Relaxed structures from a DFT study of Zn in place of Al at the 180° domain wall on (10-10) in wurtzite AlN

They can include metastable forms and reference structures, such as a clean host or a free molecule. Learned potentials proposed many of the starting structures, and made any amorphous part.

The defect with the wall at one place (Al107N108Zn, charge -1), relaxed in r2SCAN+rVV10:
216
Lattice="9.9454 0 0 0 9.3111 0 -0.0006 1.5534 24.2525" pbc="T T T"
N 2.715 2.242 0.942
Al 4.635 2.242 0.942
N 7.687 2.242 0.943
Al 9.607 2.242 0.944
N 2.716 5.346 0.945
Al 4.635 5.346 0.944
N 7.686 5.346 0.946
Al 9.606 5.346 0.95
N 2.715 8.449 0.942
Al 4.635 8.449 0.942
N 7.688 8.449 0.944
Al 9.607 8.45 0.945
N 0.245 0.69 1.818
Al 2.132 0.69 1.799
N 5.217 0.69 1.816
Al 7.105 0.69 1.8
N 0.245 3.793 1.819
Al 2.132 3.793 1.8
N 5.217 3.793 1.817
Al 7.104 3.793 1.801
N 0.245 6.898 1.819
Al 2.133 6.898 1.8
N 5.217 6.898 1.817
Al 7.105 6.898 1.801
N 2.723 0.69 3.602
Al 4.619 0.69 3.607
N 7.696 0.69 3.603
Al 9.592 0.69 3.608
N 2.723 3.793 3.603
Al 4.619 3.794 3.608
N 7.696 3.793 3.604
Al 9.592 3.793 3.609
N 2.723 6.898 3.603
Al 4.619 6.898 3.608
N 7.696 6.898 3.604
Al 9.592 6.898 3.609
N 0.237 2.242 4.499
Al 2.133 2.242 4.49
N 5.209 2.242 4.498
Al 7.106 2.242 4.49
N 0.237 5.345 4.498
Al 2.133 5.346 4.489
N 5.209 5.346 4.498
Al 7.106 5.346 4.49
N 0.237 8.45 4.498
Al 2.133 8.45 4.49
N 5.209 8.45 4.498
Al 7.106 8.45 4.49
N 2.731 2.242 6.284
Al 4.619 2.242 6.298
N 7.703 2.242 6.285
Al 9.591 2.242 6.299
N 2.731 5.345 6.284
Al 4.619 5.346 6.298
N 7.704 5.346 6.285
Al 9.591 5.346 6.297
Al 4.619 8.45 6.298
N 7.703 8.45 6.285
N 2.731 8.45 6.284
Al 9.591 8.45 6.297
N 0.229 0.69 7.157
Al 2.148 0.69 7.155
N 5.201 0.69 7.158
Al 7.121 0.691 7.156
N 0.229 3.794 7.157
Al 2.148 3.794 7.155
N 5.201 3.794 7.158
Al 7.121 3.794 7.156
N 0.23 6.898 7.153
Al 2.149 6.898 7.153
N 5.201 6.898 7.157
Al 7.121 6.898 7.154
Al 0.327 0.691 9.04
N 2.247 0.691 9.028
Al 5.3 0.691 9.041
N 7.219 0.691 9.029
Al 0.327 3.794 9.04
N 2.248 3.794 9.028
Al 5.3 3.794 9.041
N 7.22 3.794 9.029
Al 0.328 6.898 9.035
N 2.248 6.898 9.025
Al 5.3 6.898 9.039
N 7.219 6.898 9.027
Al 2.827 2.242 9.9
N 4.715 2.242 9.902
Al 7.801 2.242 9.901
N 9.688 2.243 9.899
Al 2.828 5.347 9.897
N 4.716 5.347 9.9
Al 7.801 5.347 9.898
N 9.688 5.349 9.895
Al 2.828 8.449 9.897
N 4.716 8.449 9.9
Al 7.8 8.449 9.898
N 9.688 8.447 9.895
Al 0.336 2.243 11.705
N 2.233 2.243 11.688
Al 5.313 2.243 11.706
N 7.208 2.243 11.691
Al 0.341 5.35 11.697
N 2.236 5.349 11.686
Al 5.312 5.346 11.703
N 7.206 5.348 11.687
Al 0.341 8.446 11.697
N 2.236 8.447 11.686
Al 5.312 8.45 11.703
N 7.206 8.449 11.687
Al 2.817 3.795 12.593
N 4.716 3.796 12.581
Al 7.798 3.796 12.595
N 9.694 3.806 12.567
Al 2.82 6.898 12.594
N 4.719 6.898 12.587
Al 7.793 6.898 12.592
N 9.692 6.898 12.582
Al 2.817 10.001 12.593
N 4.716 10 12.581
Al 7.798 10 12.595
N 9.694 9.99 12.566
Al 0.328 3.787 14.381
N 2.233 3.796 14.374
Al 5.307 3.797 14.384
N 7.195 3.804 14.373
Al 0.332 6.898 14.389
N 2.231 6.898 14.378
Al 5.306 6.898 14.389
N 7.203 6.898 14.376
Al 0.328 10.01 14.381
N 2.233 10.001 14.374
Al 5.307 10 14.384
N 7.195 9.992 14.373
N 9.648 2.243 15.158
Al 2.825 2.243 15.284
N 4.73 2.243 15.258
Al 7.796 2.243 15.277
Al 2.813 5.343 15.282
N 4.712 5.348 15.276
Al 7.793 5.345 15.281
N 9.691 5.348 15.273
N 4.712 8.449 15.276
N 9.691 8.449 15.273
Al 2.813 8.454 15.282
Al 7.794 8.452 15.281
Zn 0.349 2.244 17.068
N 2.372 2.243 17.07
Al 5.285 2.243 17.072
N 7.188 2.243 17.07
Al 0.327 5.339 17.08
N 2.233 5.348 17.07
Al 5.306 5.35 17.073
N 7.194 5.354 17.065
N 2.233 8.449 17.07
Al 5.306 8.448 17.073
N 7.194 8.444 17.065
Al 0.327 8.459 17.08
Al 2.827 3.791 17.962
N 4.731 3.809 17.978
Al 7.798 3.796 17.965
N 9.65 3.888 18.026
Al 2.813 6.899 17.963
N 4.712 6.899 17.971
Al 7.802 6.899 17.959
N 9.694 6.899 17.965
N 9.65 9.91 18.026
Al 2.827 10.007 17.962
N 4.731 9.988 17.978
Al 7.798 10.002 17.966
Al 0.327 3.801 19.753
N 2.234 3.798 19.766
Al 5.306 3.797 19.762
N 7.196 3.795 19.774
Al 0.326 6.899 19.756
N 2.23 6.899 19.764
Al 5.307 6.899 19.758
N 7.207 6.899 19.761
Al 0.327 9.996 19.754
N 2.233 9.999 19.766
Al 5.306 10 19.762
N 7.196 10.003 19.774
Al 2.819 2.243 20.641
Al 7.8 2.243 20.645
Al 2.821 5.347 20.646
Al 7.803 5.345 20.645
Al 2.821 8.451 20.646
Al 7.803 8.453 20.646
N 4.715 2.243 20.662
N 9.694 2.243 20.666
N 4.718 5.351 20.664
N 9.695 5.354 20.681
N 4.718 8.447 20.664
N 9.695 8.443 20.681
Al 0.34 2.243 22.45
Al 5.314 2.243 22.449
N 2.229 2.243 22.45
N 7.201 2.243 22.452
Al 0.342 5.35 22.459
N 2.231 5.348 22.453
Al 5.314 5.348 22.452
N 7.201 5.348 22.452
Al 0.342 8.448 22.459
N 2.23 8.45 22.453
Al 5.314 8.45 22.452
N 7.201 8.449 22.452
Al 2.814 3.795 23.309
N 4.734 3.795 23.323
Al 7.787 3.796 23.309
N 9.707 3.795 23.328
Al 2.815 6.899 23.312
N 4.734 6.899 23.326
Al 7.789 6.899 23.312
N 9.708 6.899 23.336
Al 2.813 10.003 23.309
N 4.733 10.003 23.323
Al 7.787 10.002 23.309
N 9.707 10.003 23.328

The defect with the wall at one place (Al107N108Zn, charge -1), relaxed in r2SCAN+rVV10:
216
Lattice="9.9454 0 0 0 9.3111 0 -0.0006 1.5534 24.2525" pbc="T T T"
N 2.721 2.241 0.935
Al 4.64 2.241 0.948
N 7.692 2.241 0.933
Al 9.612 2.241 0.943
N 2.721 5.345 0.938
Al 4.64 5.345 0.95
N 7.693 5.345 0.936
Al 9.613 5.345 0.949
N 2.721 8.448 0.937
Al 4.64 8.448 0.949
N 7.693 8.449 0.936
Al 9.613 8.448 0.948
N 0.252 0.692 1.803
Al 2.14 0.69 1.806
N 5.224 0.69 1.809
Al 7.112 0.69 1.806
N 0.252 3.79 1.803
Al 2.14 3.792 1.806
N 5.224 3.792 1.809
Al 7.112 3.792 1.805
N 0.252 6.897 1.807
Al 2.139 6.897 1.809
N 5.225 6.897 1.81
Al 7.113 6.897 1.808
N 2.734 0.691 3.595
Al 4.628 0.69 3.611
N 7.704 0.692 3.594
Al 9.6 0.693 3.605
N 2.734 3.792 3.595
Al 4.628 3.793 3.611
N 7.704 3.791 3.594
Al 9.599 3.789 3.605
N 2.732 6.897 3.6
Al 4.627 6.897 3.614
N 7.707 6.897 3.596
Al 9.604 6.897 3.613
N 0.248 2.241 4.491
Al 2.147 2.241 4.501
N 5.221 2.241 4.495
Al 7.12 2.241 4.502
N 0.246 5.333 4.475
Al 2.142 5.343 4.503
N 5.223 5.343 4.489
Al 7.123 5.345 4.501
Al 7.123 8.449 4.501
N 0.246 8.46 4.475
Al 2.142 8.451 4.503
N 5.223 8.45 4.489
N 2.737 2.241 6.285
Al 4.634 2.241 6.297
N 7.71 2.241 6.286
Al 9.608 2.241 6.297
N 2.746 5.335 6.282
Al 4.633 5.343 6.292
N 7.707 5.344 6.282
Al 9.612 5.353 6.29
Al 9.612 8.441 6.29
N 2.745 8.458 6.282
Al 4.633 8.451 6.292
N 7.707 8.45 6.282
N 0.292 6.897 7.067
N 0.249 0.691 7.181
Al 2.146 0.688 7.189
N 5.228 0.691 7.184
Al 7.127 0.686 7.19
N 0.25 3.792 7.181
Al 2.147 3.795 7.189
N 5.228 3.792 7.184
Al 7.127 3.797 7.19
Al 2.144 6.897 7.185
N 5.21 6.897 7.167
Al 7.115 6.897 7.192
N 2.746 0.697 8.973
Al 4.634 0.692 8.981
N 7.707 0.69 8.979
Al 9.613 0.682 8.988
N 2.746 3.787 8.973
Al 4.634 3.791 8.981
N 7.707 3.792 8.979
Al 9.613 3.802 8.988
N 2.751 6.897 8.978
Al 4.655 6.897 8.98
N 7.569 6.897 8.978
Zn 9.591 6.898 8.976
N 0.246 2.241 9.873
Al 2.138 2.242 9.867
N 5.228 2.241 9.88
Al 7.127 2.242 9.871
N 0.29 5.253 9.934
Al 2.142 5.345 9.874
N 5.209 5.331 9.886
Al 7.113 5.35 9.871
Al 2.142 8.45 9.874
Al 7.113 8.444 9.871
N 0.291 8.542 9.934
N 5.209 8.463 9.886
N 2.733 2.242 11.669
Al 4.633 2.242 11.666
N 7.71 2.241 11.672
Al 9.613 2.242 11.665
N 2.744 5.346 11.682
Al 4.633 5.343 11.67
N 7.706 5.342 11.674
Al 9.613 5.339 11.662
N 2.744 8.449 11.682
Al 4.633 8.451 11.67
N 7.706 8.452 11.674
Al 9.613 8.456 11.662
Al 7.121 6.897 12.55
N 0.245 3.786 12.589
Al 2.136 3.796 12.554
N 5.222 3.79 12.573
Al 7.118 3.794 12.554
N 0.246 6.897 12.574
Al 2.14 6.897 12.553
N 5.225 6.897 12.57
N 0.245 10.009 12.589
Al 2.136 9.999 12.554
N 5.222 10.005 12.573
Al 7.119 10.001 12.554
N 2.738 3.792 14.36
Al 4.625 3.793 14.36
N 7.709 3.793 14.362
Al 9.598 3.791 14.367
N 2.738 6.897 14.361
Al 4.626 6.897 14.357
N 7.711 6.897 14.359
Al 9.6 6.898 14.358
N 2.738 10.003 14.36
Al 4.625 10.002 14.36
N 7.709 10.002 14.361
Al 9.598 10.004 14.367
N 0.231 2.242 15.244
Al 2.151 2.242 15.22
N 5.205 2.242 15.235
Al 7.124 2.242 15.22
N 0.232 5.346 15.236
Al 2.152 5.345 15.218
N 5.206 5.346 15.232
Al 7.126 5.346 15.217
N 0.232 8.449 15.236
Al 2.152 8.45 15.218
N 5.206 8.449 15.231
Al 7.126 8.449 15.217
Al 0.334 2.242 17.11
N 2.253 2.242 17.106
Al 5.304 2.242 17.105
N 7.224 2.242 17.105
Al 0.333 5.346 17.105
N 2.252 5.346 17.104
Al 5.305 5.346 17.103
N 7.225 5.346 17.103
Al 0.333 8.449 17.105
N 2.253 8.45 17.104
Al 5.305 8.45 17.103
N 7.225 8.45 17.103
Al 2.835 3.795 17.961
N 4.723 3.795 17.977
Al 7.807 3.794 17.961
N 9.695 3.795 17.98
Al 2.835 6.898 17.96
N 4.723 6.898 17.976
Al 7.808 6.898 17.96
N 9.695 6.898 17.978
Al 2.835 10.001 17.962
N 4.723 10.001 17.977
Al 7.807 10.001 17.961
N 9.695 10 17.98
Al 0.348 3.795 19.77
N 2.244 3.794 19.765
Al 5.32 3.794 19.769
N 7.216 3.794 19.764
Al 0.348 6.898 19.769
N 2.244 6.898 19.764
Al 5.32 6.898 19.768
N 7.217 6.898 19.763
Al 0.348 10.001 19.77
N 2.244 10.001 19.765
Al 5.32 10.001 19.769
N 7.216 10.001 19.764
Al 2.834 2.242 20.651
N 4.73 2.242 20.659
Al 7.807 2.242 20.65
N 9.703 2.242 20.659
Al 2.834 5.346 20.651
N 4.73 5.346 20.659
Al 7.807 5.346 20.65
N 9.703 5.347 20.659
Al 2.834 8.45 20.651
N 4.73 8.45 20.659
Al 7.807 8.45 20.651
N 9.703 8.449 20.66
N 2.236 2.242 22.445
N 7.208 2.242 22.444
N 2.236 5.347 22.445
N 7.208 5.347 22.444
N 2.236 8.45 22.446
N 7.208 8.45 22.445
Al 0.348 2.242 22.458
Al 5.321 2.242 22.459
Al 0.348 5.347 22.458
Al 5.321 5.347 22.459
Al 0.348 8.45 22.459
Al 5.321 8.45 22.459
Al 2.819 3.795 23.315
N 4.739 3.794 23.317
Al 7.791 3.795 23.313
N 9.71 3.794 23.314
Al 2.819 6.898 23.317
N 4.739 6.898 23.319
Al 7.792 6.898 23.316
N 9.711 6.898 23.318
Al 2.819 10.002 23.317
N 4.739 10.002 23.319
Al 7.791 10.002 23.315
N 9.711 10.002 23.318

The defect with the wall at one place (Al107N108Zn, charge -1), relaxed in r2SCAN+rVV10:
216
Lattice="9.9454 0 0 0 9.3111 0 -0.0006 1.5534 24.2525" pbc="T T T"
N 2.712 2.242 0.936
Al 4.632 2.242 0.945
N 7.684 2.242 0.937
Al 9.604 2.242 0.945
N 2.712 5.346 0.936
Al 4.632 5.346 0.945
N 7.684 5.346 0.937
Al 9.604 5.347 0.945
N 2.712 8.45 0.937
Al 4.632 8.45 0.945
N 7.684 8.45 0.937
Al 9.604 8.45 0.946
N 0.242 0.69 1.81
Al 2.13 0.69 1.802
N 5.215 0.69 1.81
Al 7.103 0.69 1.803
N 0.242 3.794 1.806
Al 2.13 3.794 1.8
N 5.215 3.794 1.808
Al 7.102 3.794 1.801
N 0.242 6.898 1.81
Al 2.13 6.898 1.802
N 5.215 6.898 1.81
Al 7.102 6.898 1.803
N 2.721 0.69 3.596
Al 4.618 0.69 3.61
N 7.694 0.69 3.597
Al 9.591 0.69 3.611
N 2.722 3.794 3.594
Al 4.618 3.794 3.608
N 7.693 3.794 3.595
Al 9.59 3.794 3.605
N 2.721 6.898 3.596
Al 4.618 6.898 3.611
N 7.694 6.898 3.597
Al 9.591 6.898 3.611
N 0.235 2.245 4.486
Al 2.132 2.243 4.49
N 5.209 2.243 4.49
Al 7.105 2.243 4.492
N 0.235 5.343 4.486
Al 2.131 5.345 4.49
N 5.209 5.345 4.49
Al 7.105 5.346 4.492
N 0.234 8.45 4.491
Al 2.13 8.45 4.493
N 5.21 8.45 4.491
Al 7.106 8.45 4.496
N 2.732 2.246 6.276
Al 4.618 2.244 6.297
N 7.702 2.244 6.279
Al 9.591 2.244 6.294
N 2.732 5.343 6.276
Al 4.618 5.345 6.297
N 7.702 5.345 6.279
Al 9.592 5.344 6.294
N 2.731 8.45 6.277
Al 4.617 8.45 6.299
N 7.704 8.45 6.284
Al 9.594 8.45 6.307
N 0.237 0.701 7.135
N 5.198 0.692 7.148
N 0.237 6.888 7.135
N 5.198 6.896 7.148
Al 2.148 0.693 7.153
Al 7.12 0.692 7.161
N 0.227 3.794 7.151
Al 2.146 3.794 7.156
N 5.201 3.794 7.154
Al 7.121 3.795 7.158
Al 2.148 6.896 7.153
Al 7.12 6.897 7.161
Al 0.321 0.684 9.033
N 2.248 0.692 9.021
Al 5.294 0.694 9.037
N 7.2 0.701 9.027
Al 0.322 3.795 9.041
N 2.243 3.795 9.026
Al 5.296 3.795 9.043
N 7.215 3.795 9.027
Al 0.321 6.906 9.032
N 2.248 6.897 9.021
Al 5.293 6.895 9.037
N 7.2 6.888 9.027
N 9.64 8.45 9.777
Al 2.818 2.24 9.899
N 4.706 2.245 9.903
Al 7.798 2.241 9.899
N 9.686 2.243 9.898
Al 2.817 5.35 9.899
N 4.705 5.344 9.903
Al 7.798 5.349 9.899
N 9.686 5.346 9.898
Al 2.831 8.45 9.9
N 4.723 8.45 9.886
Al 7.798 8.45 9.893
Al 0.331 2.235 11.708
N 2.233 2.244 11.693
Al 5.309 2.246 11.701
N 7.195 2.25 11.689
N 2.233 5.346 11.693
Al 5.309 5.344 11.701
N 7.194 5.34 11.689
Al 0.331 5.354 11.708
Zn 0.352 8.451 11.694
N 2.372 8.45 11.692
Al 5.288 8.45 11.7
N 7.189 8.45 11.693
Al 2.811 3.795 12.586
N 4.711 3.795 12.595
Al 7.8 3.795 12.582
N 9.694 3.794 12.588
N 9.65 6.807 12.648
Al 2.825 6.903 12.585
N 4.73 6.884 12.602
Al 7.796 6.898 12.588
Al 2.825 9.998 12.585
N 4.73 10.017 12.601
Al 7.795 10.003 12.588
N 9.649 10.094 12.648
Al 0.326 3.795 14.379
N 2.228 3.795 14.387
Al 5.306 3.795 14.38
N 7.205 3.795 14.385
Al 0.327 6.893 14.376
N 2.232 6.896 14.389
Al 5.306 6.897 14.385
N 7.195 6.899 14.397
Al 0.327 10.009 14.376
N 2.232 10.005 14.389
Al 5.306 10.004 14.385
N 7.194 10.002 14.398
Al 2.816 2.243 15.275
N 4.715 2.247 15.288
Al 7.798 2.241 15.274
N 9.692 2.251 15.304
Al 2.816 5.347 15.275
N 4.715 5.343 15.288
Al 7.798 5.349 15.274
N 9.692 5.339 15.304
Al 2.814 8.451 15.27
N 4.712 8.451 15.285
Al 7.794 8.451 15.273
N 9.691 8.45 15.289
Al 0.336 2.246 17.076
N 2.234 2.244 17.08
Al 5.308 2.244 17.069
N 7.205 2.245 17.078
Al 0.336 5.344 17.076
N 2.235 5.346 17.08
Al 5.308 5.346 17.069
N 7.205 5.346 17.078
Al 0.334 8.451 17.067
N 2.233 8.451 17.078
Al 5.307 8.451 17.066
N 7.205 8.451 17.079
Al 2.824 3.795 17.965
N 4.721 3.795 17.975
Al 7.796 3.795 17.965
N 9.693 3.795 17.984
Al 2.823 6.899 17.963
N 4.72 6.899 17.972
Al 7.796 6.899 17.963
N 9.693 6.899 17.977
Al 2.823 10.002 17.963
N 4.72 10.002 17.972
Al 7.796 10.003 17.963
N 9.693 10.002 17.977
Al 0.337 3.795 19.765
N 2.236 3.795 19.766
Al 5.309 3.795 19.76
N 7.207 3.795 19.765
Al 0.336 6.899 19.761
N 2.235 6.899 19.764
Al 5.309 6.899 19.758
N 7.208 6.899 19.764
Al 0.336 10.002 19.761
N 2.235 10.003 19.764
Al 5.309 10.003 19.758
N 7.208 10.003 19.764
Al 2.827 2.243 20.649
Al 7.8 2.243 20.649
Al 2.827 5.348 20.649
Al 7.8 5.347 20.649
Al 2.827 8.451 20.648
Al 7.8 8.451 20.648
N 4.722 2.243 20.659
N 9.695 2.242 20.662
N 4.722 5.348 20.659
N 9.695 5.348 20.662
N 4.722 8.451 20.659
N 9.695 8.451 20.661
N 2.228 2.243 22.446
N 7.201 2.243 22.446
N 2.228 5.348 22.446
N 7.201 5.347 22.446
N 2.228 8.451 22.445
N 7.201 8.451 22.445
Al 0.34 2.243 22.456
Al 5.313 2.243 22.454
Al 0.34 5.348 22.456
Al 5.313 5.348 22.454
Al 0.34 8.451 22.455
Al 5.313 8.451 22.454
Al 2.812 3.795 23.311
N 4.731 3.795 23.319
Al 7.784 3.795 23.312
N 9.704 3.795 23.319
Al 2.812 6.899 23.312
N 4.731 6.899 23.319
Al 7.784 6.9 23.312
N 9.704 6.9 23.32
Al 2.812 10.003 23.312
N 4.731 10.003 23.319
Al 7.784 10.003 23.312
N 9.704 10.002 23.32

The defect with the wall at one place (Al107N108Zn, charge -1), relaxed in r2SCAN+rVV10:
216
Lattice="9.9454 0 0 0 9.3111 0 -0.0006 1.5534 24.2525" pbc="T T T"
N 2.71 2.242 0.936
Al 4.63 2.242 0.945
N 7.682 2.242 0.936
Al 9.603 2.241 0.944
N 2.71 5.346 0.936
Al 4.63 5.346 0.945
N 7.682 5.346 0.936
Al 9.602 5.346 0.944
N 2.71 8.449 0.936
Al 4.63 8.449 0.945
N 7.682 8.449 0.937
Al 9.602 8.449 0.945
N 0.24 0.69 1.809
Al 2.128 0.69 1.802
N 5.213 0.69 1.811
Al 7.101 0.69 1.803
N 0.24 3.794 1.805
Al 2.128 3.794 1.801
N 5.213 3.794 1.809
Al 7.1 3.794 1.802
N 0.24 6.897 1.809
Al 2.128 6.898 1.802
N 5.213 6.898 1.811
Al 7.101 6.898 1.804
N 2.719 0.69 3.596
Al 4.614 0.69 3.61
N 7.691 0.69 3.597
Al 9.587 0.69 3.608
N 2.72 3.794 3.594
Al 4.614 3.794 3.608
N 7.691 3.794 3.595
Al 9.586 3.794 3.602
N 2.719 6.898 3.596
Al 4.614 6.898 3.61
N 7.691 6.898 3.597
Al 9.587 6.898 3.608
N 0.233 2.245 4.484
Al 2.132 2.243 4.495
N 5.205 2.243 4.492
Al 7.104 2.242 4.497
N 0.233 5.343 4.484
Al 2.132 5.345 4.495
N 5.205 5.345 4.492
Al 7.104 5.346 4.497
N 0.233 8.45 4.488
Al 2.131 8.45 4.497
N 5.206 8.45 4.493
Al 7.105 8.45 4.5
N 2.722 2.244 6.279
Al 4.619 2.242 6.295
N 7.691 2.244 6.282
Al 9.59 2.247 6.285
N 2.722 5.344 6.279
Al 4.619 5.347 6.295
N 7.691 5.344 6.282
Al 9.59 5.342 6.286
N 2.72 8.45 6.281
Al 4.619 8.45 6.296
N 7.694 8.45 6.285
Al 9.595 8.45 6.294
N 0.233 0.703 7.156
Al 2.127 0.692 7.182
N 5.21 0.691 7.177
Al 7.105 0.69 7.187
N 0.233 3.794 7.175
Al 2.129 3.794 7.181
N 5.207 3.794 7.18
Al 7.102 3.794 7.184
N 0.233 6.886 7.156
Al 2.127 6.897 7.182
N 5.21 6.897 7.177
Al 7.105 6.898 7.187
N 2.736 0.697 8.958
Al 4.616 0.688 8.987
N 7.702 0.694 8.972
Al 9.598 0.688 8.974
N 2.727 3.794 8.967
Al 4.613 3.794 8.988
N 7.701 3.794 8.969
Al 9.592 3.794 8.986
N 2.736 6.892 8.958
Al 4.616 6.901 8.987
N 7.702 6.895 8.972
Al 9.598 6.901 8.974
N 0.259 8.45 9.728
N 0.227 2.244 9.839
Al 2.144 2.237 9.841
N 5.197 2.244 9.844
Al 7.119 2.242 9.847
N 0.227 5.345 9.839
N 5.197 5.345 9.844
Al 7.119 5.347 9.847
Al 2.144 5.352 9.841
Al 2.132 8.45 9.847
N 5.212 8.45 9.835
Al 7.13 8.45 9.862
Al 0.322 2.238 11.73
N 2.248 2.245 11.714
Al 5.296 2.246 11.729
N 7.205 2.25 11.719
N 2.248 5.345 11.714
Al 5.296 5.343 11.729
N 7.205 5.339 11.719
Al 0.322 5.351 11.73
Zn 0.292 8.45 11.739
N 2.412 8.45 11.674
Al 5.251 8.45 11.724
N 7.187 8.45 11.738
Al 2.819 3.795 12.579
N 4.707 3.795 12.599
Al 7.807 3.795 12.579
N 9.69 3.795 12.591
Al 2.829 6.905 12.57
N 4.724 6.88 12.61
Al 7.797 6.896 12.589
Al 2.829 9.996 12.57
N 4.724 10.02 12.61
Al 7.797 10.005 12.589
N 9.645 6.803 12.655
N 9.645 10.097 12.655
Al 0.332 3.795 14.383
N 2.23 3.795 14.385
Al 5.311 3.795 14.386
N 7.208 3.795 14.387
Al 0.333 6.892 14.382
N 2.234 6.898 14.383
Al 5.31 6.896 14.391
N 7.196 6.898 14.402
Al 0.333 10.008 14.382
N 2.234 10.003 14.383
Al 5.31 10.005 14.391
N 7.196 10.003 14.402
Al 2.817 2.242 15.27
N 4.716 2.247 15.289
Al 7.799 2.241 15.276
N 9.695 2.251 15.304
Al 2.817 5.348 15.27
N 4.716 5.343 15.289
Al 7.799 5.348 15.276
N 9.695 5.339 15.304
Al 2.815 8.45 15.267
N 4.714 8.45 15.286
Al 7.795 8.45 15.274
N 9.692 8.45 15.289
Al 0.337 2.246 17.076
N 2.236 2.244 17.078
Al 5.309 2.244 17.07
N 7.206 2.245 17.08
Al 0.337 5.344 17.076
N 2.236 5.346 17.078
Al 5.309 5.346 17.07
N 7.206 5.345 17.08
Al 0.335 8.45 17.067
N 2.234 8.45 17.075
Al 5.309 8.45 17.067
N 7.206 8.45 17.08
Al 2.824 3.795 17.963
N 4.721 3.795 17.976
Al 7.797 3.795 17.966
N 9.694 3.795 17.984
Al 2.823 6.899 17.961
N 4.721 6.899 17.973
Al 7.796 6.898 17.963
N 9.694 6.899 17.976
Al 2.823 10.002 17.961
N 4.721 10.002 17.973
Al 7.796 10.003 17.963
N 9.694 10.002 17.976
Al 0.337 3.795 19.765
N 2.236 3.795 19.765
Al 5.309 3.795 19.76
N 7.208 3.795 19.766
Al 0.336 6.899 19.76
N 2.236 6.899 19.763
Al 5.309 6.899 19.759
N 7.208 6.899 19.764
Al 0.336 10.002 19.76
N 2.236 10.002 19.763
Al 5.309 10.002 19.758
N 7.208 10.003 19.764
Al 2.827 2.243 20.648
Al 7.8 2.243 20.649
Al 2.827 5.347 20.648
Al 7.8 5.347 20.649
Al 2.827 8.451 20.647
Al 7.799 8.451 20.648
N 4.722 2.243 20.659
N 9.695 2.242 20.662
N 4.722 5.347 20.659
N 9.695 5.348 20.662
N 4.722 8.451 20.658
N 9.695 8.451 20.66
N 2.228 2.243 22.445
N 7.2 2.243 22.446
N 2.228 5.347 22.445
N 7.2 5.347 22.446
N 2.228 8.451 22.445
N 7.2 8.451 22.445
Al 0.34 2.243 22.455
Al 5.312 2.243 22.454
Al 0.34 5.348 22.455
Al 5.312 5.347 22.454
Al 0.339 8.451 22.454
Al 5.312 8.451 22.453
Al 2.811 3.795 23.311
N 4.731 3.795 23.319
Al 7.783 3.795 23.312
N 9.703 3.795 23.319
Al 2.811 6.899 23.311
N 4.731 6.899 23.319
Al 7.783 6.899 23.312
N 9.703 6.899 23.319
Al 2.811 10.002 23.312
N 4.731 10.002 23.319
Al 7.783 10.002 23.312
N 9.703 10.002 23.32
